Relaxed structures: Mn5Rh

Films of Mn5Rh with (10-10) faces were cut to different thicknesses. Each has the bulk's composition, and bare surfaces. Indices refer to the conventional cell of the ordered crystal (P-62m). On the hexagonal axes of the simpler crystal in which Mn and Rh aren't told apart, (10-10) is of the type {11-20}. The in-plane lattice was held at the bulk's, and all atoms relaxed.

The (10-10) surface of Mn5Rh (P-62m), 3.8 Å film, spin-polarized, relaxed in PBEsol (doubtful):
6
Lattice="4.3533 0 0 0 3.9726 0 0 0 15.5963" pbc="T T F"
Mn 2.539 1.986 6.285
Mn 0.363 0 6.367
Rh 2.54 0 7.798
Mn 0.363 1.986 7.798
Mn 0.363 0 9.229
Mn 2.539 1.986 9.312

The (10-10) surface of Mn5Rh (P-62m), 7.5 Å film, spin-polarized, relaxed in PBEsol (doubtful):
12
Lattice="4.3533 0 0 0 3.9726 0 0 0 19.3664" pbc="T T F"
Mn 2.633 1.986 6.302
Mn 0.172 0 6.432
Rh 2.283 0 7.718
Mn 0.627 1.986 7.76
Mn 0.041 0 9.158
Mn 2.951 1.986 9.194
Mn 2.218 0 10.208
Mn 0.774 1.986 10.172
Rh 0.106 0 11.648
Mn 2.804 1.986 11.607
Mn 2.348 0 12.934
Mn 0.456 1.986 13.064

The (10-10) surface of Mn5Rh (P-62m), 11.3 Å film, relaxed in PBEsol:
18
Lattice="4.3533 0 0 0 3.9726 0 0 0 23.1364" pbc="T T F"
Mn 4.295 0 6.686
Mn 3.103 1.986 6.691
Rh 2.14 0 7.756
Mn 0.654 1.986 7.789
Mn 4.341 0 9.045
Mn 2.926 1.986 9.095
Mn 2.153 0 10.303
Mn 0.747 1.986 10.283
Rh 4.34 0 11.568
Mn 2.828 1.986 11.568
Mn 2.153 0 12.834
Mn 0.747 1.986 12.854
Mn 2.926 1.986 14.041
Mn 4.341 0 14.092
Mn 0.654 1.986 15.347
Rh 2.14 0 15.38
Mn 3.103 1.986 16.446
Mn 4.295 0 16.451

The (10-10) surface of Mn5Rh (P-62m), 15.1 Å film, relaxed in PBEsol:
24
Lattice="4.3533 0 0 0 3.9726 0 0 0 26.9065" pbc="T T F"
Mn 4.298 0 6.693
Mn 3.109 1.986 6.69
Rh 2.143 0 7.755
Mn 0.66 1.986 7.79
Mn 4.344 0 9.051
Mn 2.936 1.986 9.094
Mn 2.157 0 10.297
Mn 0.754 1.986 10.285
Rh 4.342 0 11.573
Mn 2.836 1.986 11.578
Mn 2.16 0 12.818
Mn 0.733 1.986 12.872
Mn 2.91 1.986 14.034
Mn 4.337 0 14.089
Rh 2.166 0 15.334
Mn 0.659 1.986 15.328
Mn 4.333 0 16.61
Mn 2.931 1.986 16.622
Mn 0.76 1.986 17.812
Mn 2.168 0 17.855
Mn 2.837 1.986 19.117
Rh 4.32 0 19.151
Mn 2.121 0 20.213
Mn 0.932 1.986 20.216
